Relaxed surfaces of NiPt3Si4 (P21/m)

Miller indices refer to the conventional cell with roughly a = 5.5 Å, b = 3.6 Å, c = 11.9 Å, beta = 90.2°. A slab's termination, or an adsorbate's site, needn't be the most stable one. Unless it was free, the lattice is the bulk crystal's, which may come from another functional.

A (012) slab with S added as an adsorbate (12 Ni, 36 Pt, 1 S and 48 Si atoms), relaxed in RPBE with the first 48 atoms held:
97
Lattice="11.1017 0 0 -0.0194 13.9409 0 0 0 22.5086" pbc="T T F"
Si 1.001 1.668 5.894
Si 6.552 1.668 5.894
Si 1.757 5.231 6.04
Si 7.308 5.231 6.04
Si 1.742 12.06 6.008
Si 7.293 12.06 6.008
Si 0.888 8.641 6.141
Si 6.439 8.641 6.141
Pt 2.764 3.113 6.896
Pt 8.314 3.113 6.896
Pt 2.743 10.053 6.94
Pt 8.294 10.053 6.94
Pt -0.013 13.467 6.894
Pt 5.538 13.467 6.894
Pt 2.737 0.225 7.034
Pt 8.288 0.225 7.034
Ni 0.013 6.584 7.008
Ni 5.564 6.584 7.008
Pt 0.042 3.804 7.08
Pt 5.593 3.804 7.08
Pt 2.707 7.223 7.107
Pt 8.258 7.223 7.107
Ni 0.044 10.663 7.263
Ni 5.595 10.663 7.263
Si 4.571 1.667 7.752
Si 10.122 1.667 7.752
Si 3.815 5.206 7.833
Si 9.365 5.206 7.833
Si 4.588 8.614 7.849
Si 10.139 8.614 7.849
Si 3.79 12.07 7.83
Si 9.341 12.07 7.83
Si 1.688 3.563 9.013
Si 7.239 3.563 9.013
Si 1.663 10.4 9.042
Si 7.214 10.4 9.042
Si 1.041 13.937 8.994
Si 6.592 13.937 8.994
Si 0.941 6.99 9.055
Si 6.492 6.99 9.055
Pt 2.752 1.492 9.934
Pt 8.303 1.492 9.934
Ni 0.026 4.968 9.94
Ni 5.577 4.968 9.94
Pt 2.728 8.431 9.958
Pt 8.279 8.431 9.958
Pt 0.001 11.877 9.96
Pt 5.552 11.877 9.96
Pt 11.08 2.064 10.05
Pt 2.789 5.489 10.035
Pt 8.361 5.504 10.042
Ni 5.488 8.993 10.043
Pt 5.532 2.076 10.061
Ni 11.055 8.981 10.062
Pt 8.329 12.449 10.076
Pt 2.78 12.46 10.063
Si 4.618 6.946 10.894
Si 10.142 6.952 10.941
Si 4.491 0.011 11.029
Si 10.042 0.003 11.013
Si 3.878 3.54 10.994
Si 9.418 3.538 10.975
Si 3.814 10.398 11.014
Si 9.4 10.384 11.005
Si 0.901 5.297 12.142
Si 1.669 8.773 12.146
Si 1.756 1.86 12.183
Si 7.267 1.887 12.198
Si 6.498 5.318 12.163
Si 7.319 8.776 12.171
Si 0.99 12.248 12.273
Si 6.511 12.29 12.26
Ni 11.038 3.259 12.75
Pt 2.775 6.733 12.697
Ni 5.488 3.329 12.869
Pt 8.4 6.726 12.854
Ni 5.608 7.381 12.923
Pt 5.482 10.137 12.917
Ni 11.06 7.361 12.982
Pt 11.029 10.144 12.964
Pt 2.801 13.693 12.992
Pt 8.347 13.728 12.972
Pt 0.003 0.463 13.114
Pt 5.537 0.487 13.146
Pt 2.786 3.872 13.1
Pt 8.337 3.895 13.082
Pt 8.317 10.844 13.123
Pt 2.772 10.765 13.207
Si 4.532 5.473 13.833
Si 10.187 5.311 13.89
Si 3.844 8.529 13.923
Si 3.769 1.869 14.044
Si 9.348 1.885 13.98
Si 9.321 8.699 14
Si 4.552 12.255 14.096
Si 10.086 12.281 14.117
S 5.029 7.101 15.316

A (012) slab with S added as an adsorbate (12 Ni, 36 Pt, 1 S and 48 Si atoms), relaxed in RPBE with the first 48 atoms held:
97
Lattice="11.1017 0 0 -0.0194 13.9409 0 0 0 22.5086" pbc="T T F"
Si 1.001 1.668 5.894
Si 6.552 1.668 5.894
Si 1.757 5.231 6.04
Si 7.308 5.231 6.04
Si 1.742 12.06 6.008
Si 7.293 12.06 6.008
Si 0.888 8.641 6.141
Si 6.439 8.641 6.141
Pt 2.764 3.113 6.896
Pt 8.314 3.113 6.896
Pt 2.743 10.053 6.94
Pt 8.294 10.053 6.94
Pt -0.013 13.467 6.894
Pt 5.538 13.467 6.894
Pt 2.737 0.225 7.034
Pt 8.288 0.225 7.034
Ni 0.013 6.584 7.008
Ni 5.564 6.584 7.008
Pt 0.042 3.804 7.08
Pt 5.593 3.804 7.08
Pt 2.707 7.223 7.107
Pt 8.258 7.223 7.107
Ni 0.044 10.663 7.263
Ni 5.595 10.663 7.263
Si 4.571 1.667 7.752
Si 10.122 1.667 7.752
Si 3.815 5.206 7.833
Si 9.365 5.206 7.833
Si 4.588 8.614 7.849
Si 10.139 8.614 7.849
Si 3.79 12.07 7.83
Si 9.341 12.07 7.83
Si 1.688 3.563 9.013
Si 7.239 3.563 9.013
Si 1.663 10.4 9.042
Si 7.214 10.4 9.042
Si 1.041 13.937 8.994
Si 6.592 13.937 8.994
Si 0.941 6.99 9.055
Si 6.492 6.99 9.055
Pt 2.752 1.492 9.934
Pt 8.303 1.492 9.934
Ni 0.026 4.968 9.94
Ni 5.577 4.968 9.94
Pt 2.728 8.431 9.958
Pt 8.279 8.431 9.958
Pt 0.001 11.877 9.96
Pt 5.552 11.877 9.96
Pt 11.089 2.031 10.044
Pt 5.53 2.05 10.042
Pt 2.819 5.516 10.047
Pt 8.348 5.533 10.037
Ni 11.049 8.988 10.045
Pt 8.341 12.456 10.049
Ni 5.506 8.972 10.069
Pt 2.778 12.45 10.079
Si 9.363 3.52 10.844
Si 3.877 3.537 10.95
Si 4.488 0.004 11.015
Si 4.594 6.96 10.968
Si 10.15 6.98 10.971
Si 3.842 10.377 10.999
Si 9.385 10.388 10.999
Si 10.027 0 11.092
Si 0.981 5.443 12.14
Si 1.741 1.872 12.165
Si 6.496 5.363 12.168
Si 7.279 8.705 12.195
Si 1.711 8.759 12.187
Si 7.36 1.826 12.265
Si 6.484 12.247 12.256
Si 0.933 12.338 12.27
Ni 0.008 3.405 12.411
Ni 5.528 3.286 12.698
Pt 2.842 6.756 12.942
Pt 5.488 10.125 12.938
Pt 11.042 10.18 12.949
Pt 8.294 13.632 12.904
Pt 2.797 3.919 13.028
Pt 8.349 3.871 12.963
Pt 8.424 6.709 12.952
Ni 5.517 7.367 13.019
Pt 2.769 13.746 12.976
Pt 5.528 0.487 13.113
Ni 11.083 7.37 13.068
Pt 8.308 10.772 13.139
Pt 2.761 10.856 13.109
Pt 11.028 0.548 13.248
Si 10.228 5.201 13.843
Si 4.657 5.299 13.861
Si 3.798 1.924 13.971
Si 3.766 8.746 13.998
Si 9.346 8.701 13.981
Si 10.021 12.342 14.047
Si 4.525 12.295 14.093
Si 10.009 2.513 14.205
S 10.368 4.04 15.749

A (012) slab (8 Ni, 24 Pt and 32 Si atoms), relaxed in r2SCAN:
64
Lattice="5.4754 0 0 -0.0172 13.7716 0 0 0 25.458" pbc="T T F"
Si 0.984 1.641 7.158
Si 1.719 11.88 7.238
Si 1.738 5.158 7.293
Si 0.866 8.499 7.365
Pt -0.002 13.292 8.122
Pt 2.727 3.068 8.151
Pt 2.698 9.907 8.173
Pt 2.704 0.198 8.279
Ni 0.014 6.491 8.27
Pt 0.044 3.749 8.355
Pt 2.668 7.115 8.368
Ni 0.042 10.509 8.497
Si 4.508 1.632 8.991
Si 3.738 11.896 9.047
Si 3.758 5.136 9.104
Si 4.534 8.493 9.089
Si 1.675 3.512 10.242
Si 1.636 10.226 10.237
Si 1.038 13.741 10.19
Si 0.922 6.876 10.272
Pt 2.741 1.438 11.097
Ni 0.001 4.874 11.128
Pt 2.718 8.283 11.135
Pt 5.451 11.681 11.091
Pt 0.002 2.034 11.309
Pt 2.754 5.417 11.334
Pt 2.73 12.284 11.329
Ni 5.445 8.834 11.361
Si 3.806 3.458 12.199
Si 4.585 6.811 12.185
Si 3.755 10.205 12.186
Si 4.473 13.728 12.175
Si 1.703 1.745 13.272
Si 0.873 5.138 13.273
Si 1.652 8.492 13.259
Si 0.968 11.993 13.283
Ni 0.013 3.115 14.097
Pt 2.704 6.532 14.124
Pt 5.457 9.915 14.149
Pt 2.711 13.437 14.129
Pt 2.741 3.666 14.323
Ni 5.457 7.076 14.329
Pt 0.008 0.268 14.367
Pt 2.717 10.511 14.361
Si 3.822 1.723 15.221
Si 4.536 5.073 15.186
Si 3.783 8.437 15.216
Si 4.403 11.979 15.268
Si 1.72 0.053 16.411
Si 0.924 3.456 16.369
Si 1.7 6.814 16.354
Si 0.95 10.317 16.467
Ni 5.416 1.441 16.961
Pt 2.79 4.834 17.09
Pt 5.414 8.2 17.103
Ni 5.444 5.458 17.188
Pt 2.754 11.751 17.179
Pt 2.761 2.042 17.285
Pt 2.731 8.882 17.307
Pt 5.443 12.429 17.336
Si 4.592 3.45 18.093
Si 3.739 0.069 18.22
Si 3.72 6.791 18.165
Si 4.474 10.308 18.3

A (001) slab (4 Ni, 12 Pt and 16 Si atoms), relaxed in r2SCAN:
32
Lattice="5.4754 0 0 0 7.0847 0 0 0 25.0407" pbc="T T F"
Si 3.835 2.764 7.16
Si 4.642 6.252 7.176
Pt 2.827 4.812 8.048
Pt 2.861 0.648 8.072
Pt 0.062 1.311 8.166
Pt 0.031 4.22 8.403
Si 1.857 2.718 9
Si 1.189 6.309 8.996
Si 4.205 0.786 10.144
Si 3.86 4.379 10.203
Ni 0.025 2.659 10.749
Ni 0.012 6.011 10.918
Pt 2.752 2.499 11.277
Pt 2.784 6.246 11.305
Si 0.891 0.822 11.974
Si 1.037 4.319 12.03
Si 4.542 2.57 12.926
Si 4.56 6.113 13.076
Pt 2.732 0.787 13.709
Pt 2.709 4.442 13.744
Ni 0.004 4.24 14.148
Ni 5.474 0.876 14.185
Si 1.602 2.594 14.827
Si 1.355 6.135 14.851
Si 3.635 0.931 15.975
Si 4.326 4.513 16.084
Pt 5.46 2.412 16.616
Pt 5.438 6.612 16.808
Pt 2.638 5.952 16.947
Pt 2.663 3.02 16.97
Si 0.868 4.471 17.848
Si 1.666 0.966 17.864

A (210) slab (10 Ni, 30 Pt and 40 Si atoms), relaxed in r2SCAN:
80
Lattice="8.9539 0 0 -0.0105 11.8094 0 0 0 24.7663" pbc="T T F"
Si 7.019 5.131 7.346
Si 2.456 9.357 7.334
Si 6.941 10.996 7.261
Si 2.694 3.961 7.467
Pt 0.482 4.829 7.687
Pt 4.784 9.887 7.681
Pt 0.361 10.588 7.654
Ni 4.93 4.162 7.802
Pt 7.903 1.011 8.558
Pt 3.479 2.014 8.643
Si 1.482 0.63 8.658
Si 5.961 2.401 8.699
Pt 7.991 6.956 8.725
Si 1.563 6.574 8.845
Ni 3.463 7.831 8.777
Si 5.949 8.188 8.783
Si 8.492 3.315 9.119
Si 3.916 5.569 9.193
Si 4.021 11.479 9.165
Si 8.53 9.194 9.335
Ni 2.053 4.207 9.82
Pt 6.618 4.663 9.818
Pt 2.123 10.076 9.783
Pt 6.533 10.547 9.795
Pt 0.657 1.93 10.728
Pt 5.147 1.129 10.774
Pt 5.154 7.017 10.778
Ni 0.695 7.729 10.818
Si 7.625 0.514 10.991
Si 3.132 2.547 10.984
Si 3.125 8.318 11.033
Si 7.708 6.384 11.12
Si 1.202 5.503 11.471
Si 1.241 11.404 11.509
Si 5.753 3.439 11.588
Si 5.759 9.209 11.603
Pt 3.762 4.74 11.848
Ni 8.252 4.173 11.891
Pt 8.255 9.975 11.859
Pt 3.776 10.603 11.916
Pt 2.365 1.204 12.851
Pt 6.839 1.832 12.908
Pt 2.378 7.067 12.918
Ni 6.842 7.634 12.875
Si 0.382 2.598 13.163
Si 0.388 8.368 13.178
Si 4.899 0.403 13.257
Si 4.939 6.304 13.295
Si 7.386 5.423 13.647
Si 3.016 3.489 13.734
Si 3.008 9.26 13.782
Si 7.469 11.293 13.775
Ni 5.446 4.078 13.948
Pt 0.986 4.79 13.988
Pt 5.484 9.877 14.038
Pt 0.994 10.678 13.993
Pt 8.476 7.144 14.948
Ni 4.087 7.6 14.946
Pt 8.561 1.26 14.971
Pt 4.018 1.731 14.983
Si 6.565 2.613 15.432
Si 2.12 0.328 15.601
Si 2.225 6.238 15.573
Si 6.603 8.492 15.648
Si 4.578 5.233 15.921
Si 0.191 3.619 15.984
Ni 2.677 3.976 15.99
Pt 7.104 4.851 16.042
Si 0.18 9.406 16.067
Pt 2.661 9.793 16.124
Si 4.658 11.177 16.108
Pt 7.191 10.796 16.208
Ni 1.21 7.645 16.964
Pt 5.78 1.219 17.112
Pt 1.357 1.92 17.086
Pt 5.659 6.977 17.08
Si 3.447 7.846 17.3
Si 3.685 2.45 17.432
Si 8.075 6.676 17.42
Si 8.153 0.811 17.505

A (10-2) slab (6 Ni, 18 Pt and 24 Si atoms), relaxed in r2SCAN:
48
Lattice="3.5424 0 0 0 16.0936 0 0 0 24.8068" pbc="T T F"
Si 0.886 12.796 6.982
Pt 2.657 11.229 7.153
Pt 0.886 15.189 7.246
Pt 0.886 6.929 7.375
Ni 2.657 3.045 7.471
Si 0.886 4.522 7.496
Si 0.886 9.357 7.733
Si 0.886 1.434 7.885
Si 2.657 7.293 8.771
Si 2.657 15.441 8.766
Si 2.657 12.086 9.32
Si 2.657 4.061 9.435
Pt 2.657 9.66 9.578
Pt 2.657 1.586 9.68
Ni 0.886 5.547 9.738
Pt 0.886 13.711 9.651
Pt 2.657 7.258 11.159
Pt 0.886 11.366 11.168
Ni 2.657 15.404 11.185
Pt 0.886 3.286 11.254
Si 0.886 8.959 11.304
Si 0.886 0.848 11.423
Si 0.886 5.605 12.006
Si 0.886 13.831 11.971
Si 2.657 3.477 12.836
Si 2.657 11.703 12.801
Si 2.657 0.366 13.384
Si 2.657 8.349 13.503
Ni 0.886 1.904 13.622
Pt 2.657 5.942 13.639
Pt 0.886 10.05 13.648
Pt 2.657 14.022 13.552
Ni 2.657 11.761 15.069
Pt 0.886 15.722 15.127
Pt 2.657 3.597 15.156
Pt 0.886 7.648 15.228
Si 0.886 13.247 15.371
Si 0.886 5.222 15.486
Si 0.886 1.867 16.041
Si 0.886 10.015 16.036
Si 2.657 15.874 16.922
Si 2.657 7.951 17.074
Si 2.657 12.786 17.31
Ni 0.886 14.263 17.336
Pt 2.657 10.379 17.431
Pt 2.657 2.12 17.56
Pt 0.886 6.079 17.654
Si 2.657 4.512 17.825
